Relaxed structures from a DFT study of cyclo[C(CH3)(SiCl3)CHCHCHCH] adsorbed on Si-terminated PtSi(011) (axes b < a < c)

They can include metastable forms and reference structures, such as a clean host or a free molecule. Learned potentials proposed many of the starting structures, and made any amorphous part.

A slab (C6Cl3H7Pt48Si49), relaxed in rev-vdW-DF2 with the first 48 atoms held:
113
Lattice="13.2958 0 0 -5.9615 11.8844 0 0 0 27.5" pbc="T T F"
Si 6.135 1.099 6
Si 12.101 1.52 6
Si 1.321 4.07 6
Si 7.286 4.491 6
Si -3.494 7.041 6
Si 2.472 7.462 6
Si 4.988 10.012 6
Si -2.342 10.433 6
Pt 3.877 0.831 6.859
Pt 8.06 2.352 6.859
Pt -0.938 3.802 6.859
Pt 3.245 5.323 6.859
Pt 7.544 6.773 6.859
Pt -1.569 8.294 6.859
Pt 2.729 9.744 6.859
Pt 6.912 11.265 6.859
Pt 10.164 0.376 7.21
Pt 1.167 1.826 7.21
Pt 5.35 3.347 7.21
Pt 9.648 4.797 7.21
Pt 0.535 6.318 7.21
Pt 4.834 7.768 7.21
Pt -4.279 9.289 7.21
Pt 0.019 10.739 7.21
Si 7.906 0.108 8.069
Si 10.422 2.658 8.069
Si 3.091 3.079 8.069
Si 5.607 5.629 8.069
Si -1.723 6.051 8.069
Si 0.793 8.601 8.069
Si 6.758 9.022 8.069
Si -4.021 11.572 8.069
Si 4.608 0.151 9.099
Si 7.124 2.701 9.099
Si -0.206 3.122 9.099
Si 2.31 5.672 9.099
Si 8.275 6.093 9.099
Si -2.505 8.643 9.099
Si 3.461 9.065 9.099
Si 5.977 11.615 9.099
Pt 0.567 0.984 9.958
Pt 4.866 2.433 9.958
Pt 9.049 3.955 9.958
Pt 0.051 5.405 9.958
Pt 4.234 6.926 9.958
Pt 8.533 8.376 9.958
Pt -0.58 9.897 9.958
Pt 3.719 11.347 9.958
Pt 1.529 7.889 10.235
Pt 5.811 9.389 10.248
Pt 6.951 0.477 10.263
Pt 11.174 1.964 10.285
Pt 2.136 3.449 10.265
Pt 6.357 4.939 10.262
Pt -2.68 6.415 10.261
Pt -3.271 10.881 10.261
Si 2.833 1.305 11.118
Si 8.939 1.655 11.118
Si -1.972 4.275 11.13
Si 4.127 4.609 11.128
Si 6.524 7.24 11.105
Si -0.714 7.591 11.123
Si 1.741 10.19 11.065
Si 7.793 10.556 11.128
Si -0.456 1.233 12.301
Si 5.526 1.662 12.268
Si 8.059 4.23 12.275
Si 0.695 4.612 12.299
Si 3.22 7.143 12.265
Si 9.198 7.612 12.3
Si -1.619 10.16 12.276
Si 4.397 10.581 12.291
Pt 1.536 2.435 13.041
Pt 5.726 3.964 13.04
Pt 10.031 5.441 13.047
Pt 0.861 6.938 13.008
Pt 5.215 8.368 12.974
Pt 0.404 11.334 12.986
Pt 10.498 0.971 13.116
Pt -3.916 9.913 13.069
Pt 3.576 0.446 13.197
Pt 7.826 1.964 13.2
Pt -1.266 3.391 13.218
Pt 3.001 4.878 13.206
Pt 7.246 6.378 13.197
Pt 2.449 9.347 13.172
Pt 6.684 10.825 13.213
Pt -1.786 7.897 13.26
Si 4.96 6.118 14.148
Si 0.149 9.17 14.127
Si 2.567 11.715 14.131
Si 1.291 0.194 14.177
Si 3.816 2.743 14.171
Si 9.756 3.187 14.187
Si -1.006 5.699 14.153
Si 7.457 8.664 14.173
H 5.722 0.037 15.418
H 4.194 9.442 15.609
H 2.338 7.612 15.654
C 2.149 8.684 15.72
C 3.126 9.647 15.697
C 2.563 11.02 15.943
C 0.787 9.284 15.98
C 0.068 11.774 16.463
H 0.146 8.68 16.64
C 1.152 10.694 16.563
H 3.192 11.654 16.588
H 6.39 0.858 16.84
H -0.83 11.492 17.032
Si 1.443 10.467 18.446
Cl 2.914 9.118 18.936
Cl 7.945 0.389 19.266
Cl -0.297 9.821 19.331

A slab (C6Cl3H7Pt48Si49), relaxed in rev-vdW-DF2 with the first 48 atoms held:
113
Lattice="13.2958 0 0 -5.9615 11.8844 0 0 0 27.5" pbc="T T F"
Si 6.135 1.099 6
Si 12.101 1.52 6
Si 1.321 4.07 6
Si 7.286 4.491 6
Si -3.494 7.041 6
Si 2.472 7.462 6
Si 4.988 10.012 6
Si -2.342 10.433 6
Pt 3.877 0.831 6.859
Pt 8.06 2.352 6.859
Pt -0.938 3.802 6.859
Pt 3.245 5.323 6.859
Pt 7.544 6.773 6.859
Pt -1.569 8.294 6.859
Pt 2.729 9.744 6.859
Pt 6.912 11.265 6.859
Pt 10.164 0.376 7.21
Pt 1.167 1.826 7.21
Pt 5.35 3.347 7.21
Pt 9.648 4.797 7.21
Pt 0.535 6.318 7.21
Pt 4.834 7.768 7.21
Pt -4.279 9.289 7.21
Pt 0.019 10.739 7.21
Si 7.906 0.108 8.069
Si 10.422 2.658 8.069
Si 3.091 3.079 8.069
Si 5.607 5.629 8.069
Si -1.723 6.051 8.069
Si 0.793 8.601 8.069
Si 6.758 9.022 8.069
Si -4.021 11.572 8.069
Si 4.608 0.151 9.099
Si 7.124 2.701 9.099
Si -0.206 3.122 9.099
Si 2.31 5.672 9.099
Si 8.275 6.093 9.099
Si -2.505 8.643 9.099
Si 3.461 9.065 9.099
Si 5.977 11.615 9.099
Pt 0.567 0.984 9.958
Pt 4.866 2.433 9.958
Pt 9.049 3.955 9.958
Pt 0.051 5.405 9.958
Pt 4.234 6.926 9.958
Pt 8.533 8.376 9.958
Pt -0.58 9.897 9.958
Pt 3.719 11.347 9.958
Pt 2.125 3.419 10.235
Pt 1.546 7.918 10.248
Pt 6.952 0.469 10.261
Pt 11.18 1.97 10.265
Pt 6.365 4.942 10.263
Pt -2.676 6.411 10.263
Pt 5.8 9.382 10.286
Pt -3.267 10.88 10.26
Si 2.864 1.28 11.122
Si 8.952 1.632 11.117
Si -1.971 4.269 11.129
Si 4.087 4.639 11.065
Si 6.527 7.247 11.119
Si -0.694 7.592 11.106
Si 1.701 10.213 11.128
Si 7.799 10.553 11.13
Si -0.43 1.203 12.3
Si 5.568 1.621 12.275
Si 8.064 4.199 12.268
Si 0.702 4.595 12.265
Si 3.246 7.188 12.292
Si 9.223 7.614 12.275
Si -1.56 10.148 12.299
Si 4.401 10.543 12.301
Pt 10.544 0.978 13.041
Pt 1.575 2.394 13.009
Pt 5.71 3.956 12.983
Pt 10.032 5.409 13.04
Pt 0.902 6.927 12.976
Pt -3.874 9.919 13.046
Pt 5.216 8.332 13.118
Pt 0.415 11.342 13.069
Pt 7.851 1.91 13.197
Pt -1.225 3.383 13.206
Pt 3.018 4.893 13.173
Pt 7.302 6.39 13.2
Pt -1.787 7.849 13.198
Pt 2.439 9.341 13.214
Pt 6.693 10.787 13.219
Pt 3.62 0.458 13.259
Si 3.892 2.757 14.125
Si -0.995 5.69 14.149
Si 5.081 6.059 14.132
Si 1.305 0.169 14.153
Si 9.796 3.154 14.17
Si 7.53 8.662 14.187
Si 0.161 9.063 14.174
Si 2.689 11.639 14.177
H 6.532 3.646 15.407
H 2.324 6.486 15.619
H 1.524 4.005 15.664
C 2.566 4.319 15.729
C 2.987 5.624 15.706
C 4.468 5.739 15.946
C 3.716 3.372 15.981
C 6.265 3.848 16.454
H 3.468 2.525 16.639
C 4.814 4.33 16.562
H 4.753 6.584 16.592
H 6.97 4.601 16.835
H 6.418 2.914 17.017
Si 4.489 4.481 18.446
Cl 2.622 5.178 18.949
Cl 4.708 2.635 19.323
Cl 5.859 5.778 19.264

A slab (C6Cl3H7Pt48Si49), relaxed in rev-vdW-DF2 with the first 48 atoms held:
113
Lattice="13.2958 0 0 -5.9615 11.8844 0 0 0 27.5" pbc="T T F"
Si 6.135 1.099 6
Si 12.101 1.52 6
Si 1.321 4.07 6
Si 7.286 4.491 6
Si -3.494 7.041 6
Si 2.472 7.462 6
Si 4.988 10.012 6
Si -2.342 10.433 6
Pt 3.877 0.831 6.859
Pt 8.06 2.352 6.859
Pt -0.938 3.802 6.859
Pt 3.245 5.323 6.859
Pt 7.544 6.773 6.859
Pt -1.569 8.294 6.859
Pt 2.729 9.744 6.859
Pt 6.912 11.265 6.859
Pt 10.164 0.376 7.21
Pt 1.167 1.826 7.21
Pt 5.35 3.347 7.21
Pt 9.648 4.797 7.21
Pt 0.535 6.318 7.21
Pt 4.834 7.768 7.21
Pt -4.279 9.289 7.21
Pt 0.019 10.739 7.21
Si 7.906 0.108 8.069
Si 10.422 2.658 8.069
Si 3.091 3.079 8.069
Si 5.607 5.629 8.069
Si -1.723 6.051 8.069
Si 0.793 8.601 8.069
Si 6.758 9.022 8.069
Si -4.021 11.572 8.069
Si 4.608 0.151 9.099
Si 7.124 2.701 9.099
Si -0.206 3.122 9.099
Si 2.31 5.672 9.099
Si 8.275 6.093 9.099
Si -2.505 8.643 9.099
Si 3.461 9.065 9.099
Si 5.977 11.615 9.099
Pt 0.567 0.984 9.958
Pt 4.866 2.433 9.958
Pt 9.049 3.955 9.958
Pt 0.051 5.405 9.958
Pt 4.234 6.926 9.958
Pt 8.533 8.376 9.958
Pt -0.58 9.897 9.958
Pt 3.719 11.347 9.958
Pt -2.687 6.433 10.241
Pt 6.953 0.472 10.27
Pt 11.168 1.953 10.255
Pt 2.143 3.442 10.253
Pt 6.358 4.936 10.26
Pt 1.547 7.904 10.285
Pt 5.803 9.388 10.265
Pt -3.27 10.88 10.265
Si -1.954 4.271 11.035
Si 2.853 1.297 11.11
Si 8.93 1.64 11.13
Si 4.127 4.611 11.128
Si 6.502 7.244 11.114
Si -0.683 7.587 11.118
Si 1.694 10.213 11.133
Si 7.795 10.548 11.123
Si -0.444 1.194 12.266
Si 5.536 1.652 12.297
Si 8.023 4.188 12.303
Si 0.734 4.624 12.283
Si 3.203 7.167 12.304
Si 9.196 7.588 12.275
Si -1.569 10.139 12.289
Si 4.363 10.555 12.297
Pt 10.032 5.374 12.93
Pt 1.535 2.42 13.004
Pt 5.194 8.373 13.04
Pt -3.901 9.888 13.04
Pt 10.518 0.975 13.074
Pt -1.236 3.401 13.112
Pt 5.715 3.953 13.064
Pt 0.878 6.883 13.144
Pt 0.4 11.363 13.058
Pt 3.574 0.421 13.194
Pt 3.019 4.87 13.215
Pt 7.232 6.372 13.189
Pt -1.782 7.846 13.196
Pt 2.405 9.33 13.22
Pt 6.676 10.81 13.201
Pt 7.854 1.923 13.252
Si 9.84 3.158 14.142
Si 1.297 0.156 14.156
Si 3.789 2.705 14.166
Si -1.098 5.658 14.167
Si 4.954 6.128 14.168
Si 7.477 8.661 14.16
Si 0.124 9.094 14.176
Si 2.664 11.629 14.177
H -0.491 2.881 15.204
C 9.975 3.684 16.042
C 9.411 5.069 16.089
H 8.341 5.28 16.055
C -1.548 5.381 16.094
C -2.91 6.006 16.129
H -3.079 7.084 16.12
C -0.797 2.86 16.268
H 12.135 1.844 16.477
H 9.416 2.934 16.627
C -1.856 3.922 16.56
H -0.777 5.894 16.69
H 0.126 3.032 16.844
Si -1.959 3.927 18.485
Cl 10.96 2.003 19.116
Cl -0.143 4.536 19.24
Cl 9.901 5.111 19.348

A slab (C6Cl3H7Pt48Si49), relaxed in rev-vdW-DF2 with the first 48 atoms held:
113
Lattice="13.2958 0 0 -5.9615 11.8844 0 0 0 27.5" pbc="T T F"
Si 6.135 1.099 6
Si 12.101 1.52 6
Si 1.321 4.07 6
Si 7.286 4.491 6
Si -3.494 7.041 6
Si 2.472 7.462 6
Si 4.988 10.012 6
Si -2.342 10.433 6
Pt 3.877 0.831 6.859
Pt 8.06 2.352 6.859
Pt -0.938 3.802 6.859
Pt 3.245 5.323 6.859
Pt 7.544 6.773 6.859
Pt -1.569 8.294 6.859
Pt 2.729 9.744 6.859
Pt 6.912 11.265 6.859
Pt 10.164 0.376 7.21
Pt 1.167 1.826 7.21
Pt 5.35 3.347 7.21
Pt 9.648 4.797 7.21
Pt 0.535 6.318 7.21
Pt 4.834 7.768 7.21
Pt -4.279 9.289 7.21
Pt 0.019 10.739 7.21
Si 7.906 0.108 8.069
Si 10.422 2.658 8.069
Si 3.091 3.079 8.069
Si 5.607 5.629 8.069
Si -1.723 6.051 8.069
Si 0.793 8.601 8.069
Si 6.758 9.022 8.069
Si -4.021 11.572 8.069
Si 4.608 0.151 9.099
Si 7.124 2.701 9.099
Si -0.206 3.122 9.099
Si 2.31 5.672 9.099
Si 8.275 6.093 9.099
Si -2.505 8.643 9.099
Si 3.461 9.065 9.099
Si 5.977 11.615 9.099
Pt 0.567 0.984 9.958
Pt 4.866 2.433 9.958
Pt 9.049 3.955 9.958
Pt 0.051 5.405 9.958
Pt 4.234 6.926 9.958
Pt 8.533 8.376 9.958
Pt -0.58 9.897 9.958
Pt 3.719 11.347 9.958
Pt 2.129 3.478 10.224
Pt 6.958 0.469 10.258
Pt 11.173 1.962 10.261
Pt 6.357 4.928 10.295
Pt -2.678 6.417 10.265
Pt 1.544 7.907 10.265
Pt 5.811 9.389 10.276
Pt -3.277 10.867 10.268
Si 2.867 1.309 10.992
Si 8.94 1.64 11.124
Si -1.984 4.271 11.117
Si 4.131 4.609 11.136
Si 6.508 7.241 11.132
Si -0.686 7.575 11.125
Si 1.71 10.207 11.109
Si 7.793 10.543 11.162
Si -0.478 1.213 12.304
Si 5.525 1.631 12.287
Si 7.983 4.19 12.311
Si 0.697 4.63 12.271
Si 3.245 7.157 12.296
Si 9.165 7.591 12.308
Si -1.59 10.075 12.267
Si 4.408 10.561 12.301
Pt 1.527 2.421 12.845
Pt 3.58 0.366 13.018
Pt 9.989 5.399 13.033
Pt 0.91 6.915 13.049
Pt 0.397 11.312 13.006
Pt 10.518 0.978 13.07
Pt 5.216 8.391 13.063
Pt -3.94 9.876 13.13
Pt 7.822 1.895 13.204
Pt -1.265 3.402 13.197
Pt 5.65 3.87 13.189
Pt 3.019 4.862 13.212
Pt 7.197 6.342 13.221
Pt -1.808 7.827 13.208
Pt 2.435 9.325 13.191
Pt 6.725 10.86 13.291
Si 1.424 0.288 14.141
Si 3.593 2.591 14.148
Si 9.749 3.155 14.165
Si -1.018 5.68 14.162
Si 4.924 6.11 14.183
Si 7.468 8.644 14.181
Si 0.151 9.069 14.161
Si 2.645 11.611 14.156
H 5.521 0.774 15.625
C 1.793 1.021 15.926
C 2.963 2.091 15.939
H 5.867 2.441 16.158
H 0.848 1.481 16.268
H 2.523 3.053 16.257
C 5.47 1.466 16.482
C -3.682 11.832 16.844
C 4.018 1.562 16.978
H -4.249 10.914 17.017
H 6.134 1.071 17.266
C 3.474 0.218 17.384
Cl 4.607 4.597 17.892
H -1.935 11.441 18.054
Si 3.954 2.728 18.468
Cl 2.033 2.918 19.169
Cl 5.144 2.052 19.998
